Relaxed surfaces of CaBr4 (C2/m)

Miller indices refer to the conventional cell with roughly a = 7.3 Å, b = 4.2 Å, c = 10.6 Å, beta = 99.7°. A slab's termination, or an adsorbate's site, needn't be the most stable one. Unless it was free, the lattice is the bulk crystal's, which may come from another functional.

A (001) slab (4 Br and 1 Ca atoms), relaxed in r2SCAN with the first 2 atoms held:
5
Lattice="4.2854 0 0 2.1427 3.7127 0 0 0 23.1469" pbc="T T F"
Br 2.143 1.267 9.573
Br 2.143 2.748 12.573
Br 2.143 0.256 7.513
Ca 4.285 1.511 14.104
Br 2.143 0.271 15.645

A (101) slab (20 Br and 5 Ca atoms), relaxed in r2SCAN with the first 15 atoms held:
25
Lattice="4.2854 0 0 0 14.2703 0 0 0 31.6668" pbc="T T F"
Br 0 10.983 12.085
Ca 0 4.973 12.331
Br 0 13.233 12.577
Br 0 2.23 13.3
Br 2.143 5.391 14.256
Br 2.143 8.658 14.98
Ca 2.143 2.649 15.226
Br 2.143 10.909 15.472
Br 2.143 14.176 16.195
Br 0 3.067 17.151
Br 0 6.334 17.875
Ca 0 0.324 18.121
Br 0 8.584 18.367
Br 0 11.852 19.09
Br 2.143 0.742 20.046
Br 0 7.445 7.671
Ca 2.143 7.296 9.447
Br 2.143 4.557 10.407
Br 0 7.727 11.46
Ca 2.143 12.254 21.108
Br 2.143 6.634 21.324
Br 2.143 4.404 21.884
Br 0 10.917 22.629
Br 0 13.751 22.982
Br 0 1.876 23.059

A (201) slab (20 Br and 5 Ca atoms), relaxed in r2SCAN with the first 11 atoms held:
25
Lattice="4.2854 0 0 2.1427 12.2917 0 0 0 32.0101" pbc="T T F"
Ca 4.285 7.56 12.644
Br 4.285 5.123 14.232
Br 4.285 1.778 14.299
Br 2.143 8.421 14.417
Br 2.143 11.766 14.351
Ca 2.143 5.983 16.005
Br 2.143 3.546 17.593
Br 2.143 0.2 17.66
Br 4.285 10.189 17.712
Br 4.285 6.843 17.778
Ca 4.285 4.406 19.366
Br 4.285 8.882 7.509
Ca 2.143 9.154 9.268
Br 2.143 3.293 10.904
Br 2.143 6.706 10.851
Br 2.143 0.987 11.029
Br 4.285 10.016 11.136
Br 4.285 1.962 20.883
Br 2.143 11.023 21.071
Br 2.143 5.162 21.164
Br 2.143 8.726 21.32
Ca 2.143 2.66 22.8
Br 4.285 6.804 23.953
Br 4.285 4.454 24.339
Br 4.285 1.608 24.526

A (001) slab (8 Br and 2 Ca atoms), relaxed in r2SCAN:
10
Lattice="4.2866 0 0 0.0024 7.4233 0 0 0 28.2103" pbc="T T F"
Br 1.463 5.107 7.673
Br 2.32 5.947 9.634
Br 1.306 3.219 12.582
Br 3.455 6.952 12.558
Ca 1.307 0.754 14.105
Ca 3.451 4.466 14.105
Br 1.309 5.713 15.628
Br 3.447 1.979 15.653
Br 0.296 2.985 18.576
Br 1.153 3.825 20.538
